Relaxed point defects in CaNiFeP2O9 (Pnma)

Each is one defect in a periodic cell, named by the atoms that it adds and removes. Nearby atoms may have rearranged, and its site needn't be the most stable one. Unless it was free, the lattice is the bulk crystal's, which may come from another functional.

One interstitial O atom (Ca4Fe4Ni4O37P8, net moment 18 μB), relaxed in r2SCAN+U with the lattice free:
57
Lattice="0.0835 0.037 -7.335 -14.1673 -0.0572 0.16 14.1935 6.5295 -0.1926" pbc="T T T"
Ni 0.072 3.329 -7.26
Ni -0.061 6.294 -7.309
O -3.809 1.675 -7.019
Ca 3.233 1.671 -6.65
O 1.896 6.182 -6.619
O 1.963 3.644 -6.494
P 2.781 4.933 -6.514
O 5.286 2.908 -6.422
O -0.783 4.859 -6.373
O -8.881 0.436 -6.335
Fe 5.464 4.929 -6.315
P -7.918 1.639 -6.247
O -0.234 1.552 -6.167
O 10.716 4.934 -5.879
O 3.709 5.003 -5.265
O -7.148 1.608 -4.915
P -0.913 1.637 -4.781
O 6.388 4.97 -4.828
O -1.853 2.849 -4.705
Fe -1.648 4.869 -4.71
O -1.841 0.435 -4.567
P 9.855 4.907 -4.587
Ca -3.984 1.608 -4.49
O 9.008 6.181 -4.544
O -5.155 3.578 -4.385
O 3.427 1.663 -4.161
Ni 7.161 3.298 -3.819
O 0.19 1.75 -3.744
O -0.024 4.916 -3.719
Ni -7.017 0.002 -3.643
O -3.233 4.846 -3.304
O 5.306 2.965 -3.053
Fe 1.87 1.709 -2.951
O -8.843 0.352 -2.875
P -9.674 1.626 -2.835
O 2.018 3.717 -2.812
Ca 4.123 4.936 -2.824
O -6.244 1.567 -2.651
P 1.036 4.897 -2.654
O 1.973 6.124 -2.735
O 7.288 4.931 -2.585
O -3.646 1.569 -2.06
O 3.576 1.671 -1.743
O 0.293 0.938 -1.266
O 0.324 4.792 -1.27
P 7.954 4.901 -1.198
Fe -5.43 1.599 -1.087
O 1.058 1.955 -0.968
O -5.275 3.618 -0.955
O 8.914 6.095 -1.04
P -2.77 1.552 -0.771
O -1.861 2.776 -0.758
Ca -3.174 4.729 -0.751
O -2.025 0.216 -0.671
O 3.785 4.885 -0.31
O 6.852 4.863 -0.162
O -7.026 1.64 -0.066

One O vacancy (Ca8Fe8Ni8O71P16, net moment 34 μB), relaxed in r2SCAN+U:
111
Lattice="0.0023 6.5201 -7.2732 0.0047 13.0402 0 13.8797 13.0454 -14.5463" pbc="T T T"
Ni 13.865 22.741 -21.746
O 13.057 31.151 -20.922
O 13.022 24.385 -20.85
O 13.81 27.729 -20.782
O 13.795 21.155 -20.357
P 13.047 27.732 -19.411
O 12.102 28.947 -19.353
Fe 12.228 17.961 -19.281
Fe 12.209 24.441 -19.314
O 12.092 26.525 -19.331
O 11.951 22.409 -19.157
O 11.931 19.986 -19.094
P 12.882 21.187 -19.115
O 13.823 24.435 -18.375
O 13.852 17.94 -18.306
O 10.688 17.867 -17.868
O 10.792 24.534 -17.911
O 13.753 21.208 -17.845
O 10.342 21.193 -16.668
O 10.345 27.72 -16.638
Fe 8.566 14.679 -15.673
Fe 8.606 21.207 -15.678
O 8.788 16.717 -15.561
O 8.807 23.247 -15.563
Ca 10.894 17.938 -15.465
O 8.798 19.145 -15.519
O 8.798 25.67 -15.536
P 11.23 21.204 -15.39
P 11.177 14.688 -15.327
O 12.072 19.936 -15.342
O 12.062 22.477 -15.342
Ca 10.908 24.482 -15.315
O 12.043 26.478 -15.25
O 12.003 15.95 -15.217
O 7.063 21.231 -14.634
Ni 13.858 13.091 -14.526
Ni 13.81 19.401 -14.494
Ni 13.801 23.045 -14.511
O 6.915 17.913 -14.361
O 6.913 24.444 -14.372
O 10.027 14.659 -14.265
O 10.111 21.201 -14.295
P 6.037 14.677 -13.468
P 6.067 21.2 -13.493
O 10.464 17.944 -12.997
O 10.414 24.458 -12.997
O 6.825 21.179 -12.157
O 6.83 14.671 -12.143
O 6.084 11.462 -11.824
Ca 9.813 14.657 -11.795
O 6.113 17.97 -11.833
Ca 9.974 21.219 -11.797
P 9.577 11.385 -11.692
P 9.618 17.967 -11.686
O 8.735 12.653 -11.593
O 8.793 16.702 -11.566
O 8.787 19.235 -11.622
O 8.745 23.154 -11.646
Ni 6.928 9.785 -10.882
Ni 6.918 13.039 -10.86
Ni 6.929 16.318 -10.868
Ni 6.941 19.566 -10.885
O 5.121 9.428 -10.121
O 5.097 13.411 -10.072
P 4.265 14.679 -10.056
O 5.09 15.949 -10.102
O 5.135 19.926 -10.14
P 4.291 21.196 -10.091
Ca 3.979 11.397 -10.03
Ca 3.984 17.961 -10.041
O 7.748 14.648 -9.929
O 7.734 21.159 -9.923
O 7.008 11.428 -9.586
O 7.019 17.945 -9.594
O 3.421 8.133 -8.807
O 3.285 14.69 -8.846
P 7.841 11.416 -8.29
P 7.848 17.938 -8.294
O 3.838 11.4 -7.553
O 3.832 17.959 -7.565
O 7.013 8.175 -7.352
O 1.842 16.642 -6.674
O 1.816 6.135 -6.561
O 1.843 12.698 -6.642
Ca 2.98 8.144 -6.539
O 1.853 10.16 -6.526
P 2.685 11.427 -6.497
P 2.674 17.915 -6.517
O 5.087 6.944 -6.262
O 5.114 13.472 -6.317
Ca 3.044 14.673 -6.267
O 5.115 15.898 -6.261
O 5.087 9.375 -6.229
Fe 5.308 11.41 -6.125
Fe 5.304 17.938 -6.125
O 3.493 4.841 -5.197
O 3.528 11.485 -5.186
O 3.237 8.137 -4
O 3.218 14.683 -3.942
O 0.182 14.694 -3.751
Fe 1.687 8.146 -2.847
O 1.869 12.59 -2.707
O 1.872 3.708 -2.586
P 0.884 4.886 -2.558
O 1.767 10.146 -2.612
P 0.883 11.418 -2.637
O 1.773 6.161 -2.538
Fe 1.615 14.667 -2.513
O 0.049 4.825 -1.263
O 0.064 11.499 -1.337
O 0.754 1.56 -0.875

One Ni vacancy (Ca8Fe8Ni7O72P16, net moment 34 μB), relaxed in r2SCAN+U:
111
Lattice="0.0023 6.5201 -7.2732 0.0047 13.0402 0 13.8797 13.0454 -14.5463" pbc="T T T"
O 13.102 24.491 -20.804
O 13.108 31.018 -20.803
O 13.866 27.71 -20.461
O 13.825 21.171 -20.45
Fe 12.277 17.931 -19.276
Fe 12.252 24.469 -19.278
P 12.97 21.199 -19.166
O 12.017 22.409 -19.2
P 13.018 27.737 -19.175
O 12.057 28.943 -19.209
O 12.03 19.982 -19.121
O 12.077 26.527 -19.109
O 13.852 17.874 -18.276
O 13.813 24.406 -18.254
O 13.873 21.24 -17.942
O 10.783 24.492 -17.891
O 10.868 17.878 -17.838
O 10.327 21.248 -16.556
O 10.358 27.708 -16.578
O 8.69 23.278 -15.654
Fe 8.592 14.733 -15.642
O 8.869 16.798 -15.567
P 7.893 17.985 -15.528
O 8.8 19.229 -15.513
O 8.744 25.696 -15.45
Ca 11 17.971 -15.38
Fe 8.649 21.256 -15.369
Ca 10.845 24.469 -15.401
P 11.198 14.677 -15.269
P 11.25 21.252 -15.311
O 12.078 22.522 -15.26
O 12.037 15.932 -15.179
O 12.075 19.982 -15.23
O 12.016 26.443 -15.165
O 6.855 24.348 -14.384
O 7.036 17.939 -14.258
O 10.02 14.698 -14.231
O 10.175 21.285 -14.145
P 6.146 14.6 -13.528
P 6.03 21.153 -13.45
O 10.545 18.051 -12.992
O 10.49 24.504 -12.928
O 7.125 14.309 -12.414
O 6.936 21.235 -12.205
O 6.143 11.377 -11.859
Ca 9.9 14.679 -11.822
O 8.87 16.664 -11.718
P 9.641 17.939 -11.71
Ca 9.974 21.188 -11.692
P 9.685 11.406 -11.594
O 8.786 19.204 -11.613
O 8.84 23.192 -11.551
O 8.863 12.659 -11.374
Ni 6.911 12.946 -10.982
Ni 6.958 9.813 -10.87
Ni 7.028 19.73 -10.803
O 5.082 19.959 -10.363
O 5.07 13.463 -10.302
O 7.166 15.712 -10.284
O 4.89 16.004 -10.276
O 5.072 9.439 -10.208
P 4.176 14.696 -10.174
P 4.243 21.212 -10.16
Ca 3.945 11.448 -10.024
O 7.671 14.641 -9.966
Ca 3.96 17.975 -9.912
O 7.84 21.278 -9.943
O 6.887 18.196 -9.582
O 6.968 11.456 -9.497
O 3.442 8.101 -8.821
O 3.372 14.593 -8.829
P 7.75 18 -8.343
O 6.904 8.298 -7.573
O 3.768 11.334 -7.566
O 3.848 17.892 -7.5
O 6.896 14.67 -7.43
Ni 0.013 6.53 -7.209
Ni 0.018 9.768 -7.193
Ni 0.027 13.041 -7.209
Ni 0.023 16.318 -7.22
O 1.883 6.16 -6.524
O 1.874 12.64 -6.469
O 1.865 16.671 -6.483
O 5.103 6.942 -6.365
Ca 3.023 8.141 -6.376
O 1.857 10.112 -6.438
P 2.698 11.371 -6.39
Ca 2.928 14.65 -6.389
P 2.701 17.929 -6.429
Fe 5.29 11.309 -6.344
O 5.023 15.798 -6.184
O 5.173 13.349 -6.14
Fe 5.304 17.891 -6.119
O 5.259 9.348 -6.048
O 3.64 11.371 -5.154
O 3.578 4.909 -5.142
O 2.979 8.093 -3.92
O 3.053 14.72 -3.906
O 0.043 14.753 -3.411
O 1.828 6.085 -2.58
O 1.843 12.632 -2.63
O 1.863 3.67 -2.513
P 0.892 4.87 -2.524
Fe 1.603 8.146 -2.455
O 1.855 10.204 -2.54
P 0.901 11.414 -2.541
Fe 1.639 14.682 -2.446
O 0.056 4.884 -1.23
O 0.11 11.453 -1.22
O 0.835 1.597 -0.887
O 0.839 8.126 -0.885
